Relaxed structures: Al0.5Ga0.5P/Al0.9375Ga0.0625P on GaP(110)

Each layer is strained to the substrate's lattice, and an alloy is one quasirandom cell.

A superlattice of the two layers (Al46Ga18P64), relaxed in r2SCAN:
128
Lattice="7.6863 0 0 0 10.87 0 0 0 30.9372" pbc="T T T"
Al -0.001 0 0.964
P 1.921 4.074 0.965
P 5.765 4.071 0.963
Al 3.846 5.436 0.964
Al 7.684 5.44 0.964
P 1.923 9.51 0.963
P 5.764 9.508 0.964
Ga 3.846 10.868 0.963
P 0 1.353 2.898
P 3.843 1.352 2.896
Al 1.923 2.716 2.898
Al 5.763 2.714 2.897
P 3.844 6.793 2.896
P 7.684 6.795 2.895
Al 1.923 8.156 2.896
Ga 5.761 8.158 2.897
Ga 3.845 -0.001 4.828
P 1.923 4.077 4.825
P 5.765 4.074 4.826
Ga 3.847 5.441 4.828
Al 7.685 5.442 4.827
P 1.922 9.511 4.826
P 5.764 9.51 4.826
Ga 7.684 10.868 4.829
P 3.843 1.355 6.755
P 7.685 1.356 6.754
Al 1.922 2.72 6.753
Ga 5.762 2.715 6.752
P 0 6.797 6.756
P 3.844 6.795 6.756
Ga 1.924 8.158 6.753
Ga 5.762 8.157 6.754
Al -0.001 0 8.684
P 1.921 4.074 8.686
P 5.765 4.071 8.684
Al 3.846 5.436 8.685
Al 7.684 5.44 8.684
P 1.923 9.51 8.684
P 5.764 9.508 8.685
Ga 3.846 10.868 8.683
P 0 1.353 10.618
P 3.843 1.352 10.617
Al 1.923 2.716 10.618
Al 5.763 2.714 10.618
P 3.844 6.793 10.617
P 7.684 6.795 10.616
Al 1.923 8.156 10.617
Ga 5.761 8.158 10.618
Ga 3.845 -0.001 12.549
P 1.923 4.077 12.546
P 5.765 4.074 12.547
Ga 3.847 5.441 12.549
Al 7.685 5.442 12.548
P 1.922 9.511 12.547
P 5.764 9.51 12.547
Ga 7.684 10.868 12.55
P 3.843 1.355 14.476
P 7.685 1.356 14.475
Al 1.922 2.72 14.474
Ga 5.762 2.715 14.473
P 0 6.797 14.476
P 3.844 6.795 14.476
Ga 1.924 8.158 14.474
Ga 5.762 8.157 14.474
Al 0 0.002 16.408
Al 3.843 0.002 16.408
P 1.922 4.074 16.409
P 5.765 4.073 16.41
Al 3.845 5.439 16.41
Al 7.685 5.439 16.41
P 1.922 9.508 16.41
P 5.765 9.508 16.411
P 3.844 1.354 18.347
P 7.685 1.354 18.347
Al 1.922 2.721 18.347
Al 5.765 2.721 18.347
P 0 6.79 18.347
P 3.843 6.79 18.347
Al 1.922 8.156 18.347
Al 5.765 8.154 18.347
Al 0 0.002 20.285
Al 3.843 0.002 20.285
P 1.922 4.074 20.285
P 5.765 4.073 20.284
Al 3.845 5.439 20.284
Al 7.685 5.439 20.284
P 1.922 9.508 20.284
P 5.765 9.508 20.283
P 0 1.355 22.221
P 3.843 1.355 22.221
Al 1.922 2.721 22.221
Al 5.765 2.721 22.221
P 0.001 6.791 22.221
P 3.842 6.791 22.221
Al 1.922 8.157 22.221
Ga 5.765 8.156 22.221
Al 0 0.002 24.156
Al 3.843 0.002 24.156
P 1.922 4.074 24.157
P 5.765 4.073 24.158
Al 3.845 5.439 24.158
Al 7.685 5.439 24.158
P 1.922 9.508 24.158
P 5.765 9.508 24.158
P 3.844 1.354 26.095
P 7.685 1.354 26.095
Al 1.922 2.721 26.095
Al 5.765 2.721 26.095
P 0 6.79 26.095
P 3.843 6.79 26.095
Al 1.922 8.156 26.095
Al 5.765 8.154 26.095
Al 0 0.002 28.033
Al 3.843 0.002 28.033
P 1.922 4.074 28.033
P 5.765 4.073 28.032
Al 3.845 5.439 28.032
Al 7.685 5.439 28.032
P 1.922 9.508 28.032
P 5.765 9.508 28.031
P 0 1.355 29.969
P 3.843 1.355 29.969
Al 1.922 2.721 29.969
Al 5.765 2.721 29.969
P 0.001 6.791 29.969
P 3.842 6.791 29.969
Al 1.922 8.157 29.969
Ga 5.765 8.156 29.969
